Crystal record: LaPbSbO6 (P312)

This crystal was built from LaSnSbO6 (P312; itself a constructed crystal) by replacing Sn by Pb.

Method
Structure relaxed by r2SCAN in our DFT code. Also run on that structure: the hybrid HSE06 (our DFT code). Relaxed separately: PBEsol (our DFT code).

Computing times, on virtual CPUs of a shared AMD EPYC server
Method | k-points | One run
r2SCAN (our DFT code) | 6×6×5 | 55 s on 1 CPU
PBEsol (our DFT code) | 6×6×5 | 39 s on 1 CPU
revTPSS (VASP) | 6×6×5 | not given
mTASK (VASP) | 6×6×5 | not given
DD-r2SCANH (VASP) | 3×3×3 | not given
HSE06 (our DFT code) | 3×3×3 | 63 s on 1 CPU
HSE06+BSE (VASP) | 5×5×5 | not given
One run is the wall time to compute the 9-atom cell from scratch, at fixed geometry with those k-points, plus any analysis of its bands, orbitals and charges, which differs between methods. One run of DD-r2SCANH (VASP) leaves out the run for its permittivity. The time of a method with +BSE in its name includes its semilocal bands and screening, but not the run whose gap it borrows.

Spin-orbit coupling is left out of the properties listed below, though the crystal holds Pb and Sb. For the thermal conductivity, force constants were fitted to randomly displaced supercells, with k-meshes of their own, for the phonons' Boltzmann equation with three-phonon, four-phonon and isotope scattering. The crystal is perfect, ordered and at its 0 K volume, and conduction and scattering by electrons are left out. With r2SCAN or PBEsol, half of about 90 measured crystals came within a fifth and nine in ten within a factor of 2, not counting the softest and most anharmonic, for which no value is given. A learned potential lacks long-range dipole forces, and is typically 10 to 25% from DFT.

Structure
The crystal is trigonal (P312). Its primitive cell in extended XYZ format, in Å:
9
Lattice="5.47 0 0 -2.735 4.7372 0 0 0 5.1803" pbc="T T T"
O 1.983 0.115 1.458
O 4.379 1.66 1.458
O 1.842 2.962 1.458
O 3.628 2.962 3.722
O 3.487 0.115 3.722
O 1.091 1.66 3.722
Pb 0 3.158 2.59
Sb 2.735 1.579 2.59
La 0 0 0

Properties
Method | Band gap (eV) | Formation energy (eV/atom) | Volume per atom (Å³) | Mean lattice thermal conductivity at 300 K (W/(m K))
r2SCAN | 2.73 | −2.037 | 14.92 | 5.90
HSE06 | 3.72 | n/a | n/a | n/a
PBEsol | 2.19 | −1.895 | 14.82 | 5.44

In r2SCAN the gap is indirect; the valence edge is mainly O p. The hybrid DD-r2SCANH in the program VASP disagrees on the band gap, giving 4.70 eV. Excitons were added by the Bethe-Salpeter equation (HSE06+BSE, in VASP), on r2SCAN bands moved rigidly to the gap of HSE06. The equation's k-mesh and limited bands can put its refractive index 5% off, or 10% near the absorption edge. HSE06's gap is often 1 to 3 eV too narrow in a wide-gap crystal, and about 1 eV in a thin film, which puts the excitons too low by as much, and an index up to 15% too high. In HSE06+BSE, the mean refractive index at 589 nm is 2.10.

Stability
At 0 K, r2SCAN finds no imaginary vibration at the zone centre.